Relaxed surfaces of Pd3Au13 (C2/m)

Miller indices refer to the conventional cell with roughly a = 9.1 Å, b = 4.1 Å, c = 14.7 Å, beta = 97.1°. A slab's termination, or an adsorbate's site, needn't be the most stable one. Unless it was free, the lattice is the bulk crystal's, which may come from another functional.

A (311) slab (52 Au and 12 Pd atoms), relaxed in r2SCAN:
64
Lattice="7.6443 0 0 2.4457 15.0948 0 0 0 21.4005" pbc="T T F"
Au 1.692 0.242 7.11
Au 6.622 1.189 7.098
Au 3.918 2.161 7.1
Au 1.212 3.106 7.125
Au 6.138 4.036 7.127
Au 8.368 5.921 7.14
Au 9.574 13.447 7.144
Au 6.836 14.398 7.129
Pd 3.426 4.975 7.233
Au 5.637 6.872 7.158
Au 2.933 7.798 7.152
Au 5.164 9.687 7.161
Au 2.431 10.643 7.176
Au 7.363 11.556 7.162
Pd 7.872 8.739 7.254
Pd 4.657 12.513 7.261
Au 3.307 0.593 9.521
Au 0.592 1.563 9.508
Au 5.533 2.509 9.526
Au 2.819 3.443 9.516
Pd 7.75 4.378 9.498
Au 5.044 5.314 9.52
Au 2.321 6.268 9.529
Au 7.263 7.191 9.53
Pd 4.549 8.137 9.516
Au 1.843 9.074 9.541
Au 6.768 10.02 9.548
Au 4.061 10.95 9.546
Pd 8.992 11.899 9.528
Au 6.278 12.825 9.544
Au 3.541 13.778 9.526
Au 8.481 14.725 9.527
Au 4.932 0.953 11.873
Au 2.227 1.901 11.875
Au 7.135 2.853 11.857
Pd 4.42 3.779 11.872
Au 1.707 4.729 11.854
Au 6.645 5.659 11.852
Au 3.925 6.604 11.859
Pd 8.863 7.541 11.884
Au 6.149 8.487 11.871
Au 3.448 9.411 11.871
Au 8.369 10.365 11.88
Pd 5.663 11.301 11.902
Au 2.949 12.235 11.885
Au 7.879 13.17 11.875
Au 5.176 14.116 11.893
Au 2.461 15.085 11.88
Pd 1.111 3.166 14.139
Pd 5.54 6.939 14.147
Au 6.049 4.122 14.239
Au 3.337 5.035 14.225
Au 8.248 5.991 14.24
Au 2.835 7.88 14.248
Au 7.775 8.806 14.243
Pd 2.343 10.703 14.167
Au 1.63 0.341 14.29
Au 6.577 1.28 14.271
Au 3.839 2.232 14.257
Au 5.044 9.757 14.26
Au 7.275 11.642 14.274
Au 4.556 12.572 14.276
Au 9.495 13.517 14.301
Au 6.791 14.489 14.302

A (311) slab with H added as an adsorbate (52 Au, 1 H and 12 Pd atoms), relaxed in r2SCAN with the first 32 atoms held:
65
Lattice="7.6443 0 0 2.4457 15.0948 0 0 0 21.4005" pbc="T T F"
Au 6.622 1.189 5.848
Au 3.918 2.161 5.85
Au 1.692 0.242 5.86
Au 1.212 3.106 5.875
Au 6.138 4.036 5.877
Au 8.368 5.921 5.89
Au 5.637 6.872 5.908
Au 2.933 7.798 5.902
Au 5.164 9.687 5.911
Au 2.431 10.643 5.926
Au 7.363 11.556 5.912
Au 9.574 13.447 5.894
Au 6.836 14.398 5.879
Pd 3.426 4.975 5.983
Pd 7.872 8.739 6.004
Pd 4.657 12.513 6.011
Pd 7.75 4.378 8.248
Au 3.307 0.593 8.271
Au 0.592 1.563 8.258
Au 5.533 2.509 8.276
Au 2.819 3.443 8.266
Au 5.044 5.314 8.27
Au 2.321 6.268 8.279
Au 7.263 7.191 8.28
Pd 4.549 8.137 8.266
Au 1.843 9.074 8.291
Au 6.768 10.02 8.298
Au 4.061 10.95 8.296
Pd 8.992 11.899 8.278
Au 6.278 12.825 8.294
Au 3.541 13.778 8.276
Au 8.481 14.725 8.277
Au 0.015 0.003 10.634
Au 4.932 0.962 10.624
Au 2.226 1.907 10.622
Au 7.129 2.863 10.603
Pd 4.409 3.788 10.629
Au 1.713 4.741 10.612
Au 6.637 5.665 10.605
Au 3.918 6.611 10.603
Pd 8.856 7.555 10.642
Au 6.143 8.487 10.625
Au 3.438 9.414 10.633
Au 8.363 10.377 10.626
Au 2.949 12.246 10.634
Au 7.88 13.181 10.627
Au 5.179 14.124 10.643
Pd 5.657 11.307 10.653
Pd 1.125 3.171 12.877
Pd 5.511 6.953 12.945
Pd 2.33 10.72 12.911
Au 1.631 0.343 13.04
Au 6.576 1.29 13.026
Au 3.835 2.232 13.009
Au 6.059 4.109 12.993
Au 3.32 5.013 13.032
Au 8.212 5.998 12.982
Au 7.779 8.823 12.983
Au 5.057 9.793 13.004
Au 7.275 11.664 13.029
Au 4.553 12.588 13.028
Au 2.806 7.917 13.059
Au 9.497 13.53 13.058
Au 6.795 14.503 13.062
H 4.014 6.649 13.794

A (311) slab with H added as an adsorbate (52 Au, 1 H and 12 Pd atoms), relaxed in r2SCAN with the first 32 atoms held:
65
Lattice="7.6443 0 0 2.4457 15.0948 0 0 0 21.4005" pbc="T T F"
Au 6.622 1.189 5.848
Au 3.918 2.161 5.85
Au 1.692 0.242 5.86
Au 1.212 3.106 5.875
Au 6.138 4.036 5.877
Au 8.368 5.921 5.89
Au 5.637 6.872 5.908
Au 2.933 7.798 5.902
Au 5.164 9.687 5.911
Au 2.431 10.643 5.926
Au 7.363 11.556 5.912
Au 9.574 13.447 5.894
Au 6.836 14.398 5.879
Pd 3.426 4.975 5.983
Pd 7.872 8.739 6.004
Pd 4.657 12.513 6.011
Pd 7.75 4.378 8.248
Au 3.307 0.593 8.271
Au 0.592 1.563 8.258
Au 5.533 2.509 8.276
Au 2.819 3.443 8.266
Au 5.044 5.314 8.27
Au 2.321 6.268 8.279
Au 7.263 7.191 8.28
Pd 4.549 8.137 8.266
Au 1.843 9.074 8.291
Au 6.768 10.02 8.298
Au 4.061 10.95 8.296
Pd 8.992 11.899 8.278
Au 6.278 12.825 8.294
Au 3.541 13.778 8.276
Au 8.481 14.725 8.277
Au 0.018 0.002 10.633
Au 4.936 0.961 10.624
Au 2.229 1.908 10.627
Au 7.134 2.858 10.603
Pd 4.419 3.79 10.624
Au 1.705 4.737 10.601
Au 6.637 5.665 10.612
Au 3.922 6.612 10.611
Pd 8.859 7.552 10.646
Au 6.14 8.486 10.62
Au 3.443 9.417 10.629
Au 8.361 10.371 10.626
Au 2.952 12.246 10.629
Au 7.884 13.179 10.624
Au 5.184 14.127 10.641
Pd 5.654 11.304 10.662
Pd 1.11 3.168 12.883
Pd 5.531 6.942 12.949
Pd 2.332 10.732 12.896
Au 1.637 0.349 13.042
Au 6.583 1.291 13.031
Au 3.846 2.23 13.012
Au 6.053 4.119 12.992
Au 3.331 5.011 12.971
Au 8.23 5.983 12.989
Au 2.775 7.851 13.031
Au 7.786 8.818 12.986
Au 5.083 9.825 13.04
Au 7.284 11.674 13.024
Au 4.564 12.599 13.023
Au 9.508 13.536 13.057
Au 6.805 14.508 13.061
H 4.496 8.161 13.72

A (311) slab with O2H added as an adsorbate (52 Au, 1 H, 2 O and 12 Pd atoms), relaxed in r2SCAN with the first 32 atoms held:
67
Lattice="7.6443 0 0 2.4457 15.0948 0 0 0 21.4005" pbc="T T F"
Au 6.622 1.189 5.848
Au 3.918 2.161 5.85
Au 1.692 0.242 5.86
Au 1.212 3.106 5.875
Au 6.138 4.036 5.877
Au 8.368 5.921 5.89
Au 5.637 6.872 5.908
Au 2.933 7.798 5.902
Au 5.164 9.687 5.911
Au 2.431 10.643 5.926
Au 7.363 11.556 5.912
Au 9.574 13.447 5.894
Au 6.836 14.398 5.879
Pd 3.426 4.975 5.983
Pd 7.872 8.739 6.004
Pd 4.657 12.513 6.011
Pd 7.75 4.378 8.248
Au 3.307 0.593 8.271
Au 0.592 1.563 8.258
Au 5.533 2.509 8.276
Au 2.819 3.443 8.266
Au 5.044 5.314 8.27
Au 2.321 6.268 8.279
Au 7.263 7.191 8.28
Pd 4.549 8.137 8.266
Au 1.843 9.074 8.291
Au 6.768 10.02 8.298
Au 4.061 10.95 8.296
Pd 8.992 11.899 8.278
Au 6.278 12.825 8.294
Au 3.541 13.778 8.276
Au 8.481 14.725 8.277
Au 0.016 0.001 10.634
Au 4.935 0.962 10.625
Au 2.23 1.903 10.623
Au 7.135 2.862 10.602
Pd 4.42 3.787 10.622
Au 1.71 4.733 10.59
Au 6.63 5.672 10.622
Au 3.94 6.614 10.623
Pd 8.858 7.547 10.631
Au 6.139 8.477 10.636
Au 3.441 9.42 10.619
Au 8.357 10.368 10.629
Pd 5.66 11.306 10.649
Au 2.949 12.247 10.631
Au 7.883 13.18 10.624
Au 5.18 14.127 10.643
Pd 1.118 3.167 12.878
Pd 2.332 10.729 12.91
Au 1.638 0.348 13.042
Au 6.586 1.292 13.029
Au 3.843 2.235 13.013
Au 6.049 4.113 12.992
Au 3.332 5.027 12.974
Au 8.268 5.979 12.967
Pd 5.525 6.957 13.013
Au 2.821 7.891 12.988
Au 7.79 8.83 12.986
Au 5.035 9.802 12.988
Au 7.273 11.667 13.023
Au 4.553 12.596 13.022
Au 9.493 13.537 13.054
Au 6.795 14.504 13.059
O 5.555 7.054 15.006
O 6.668 7.805 15.458
H 7.331 7.114 15.624
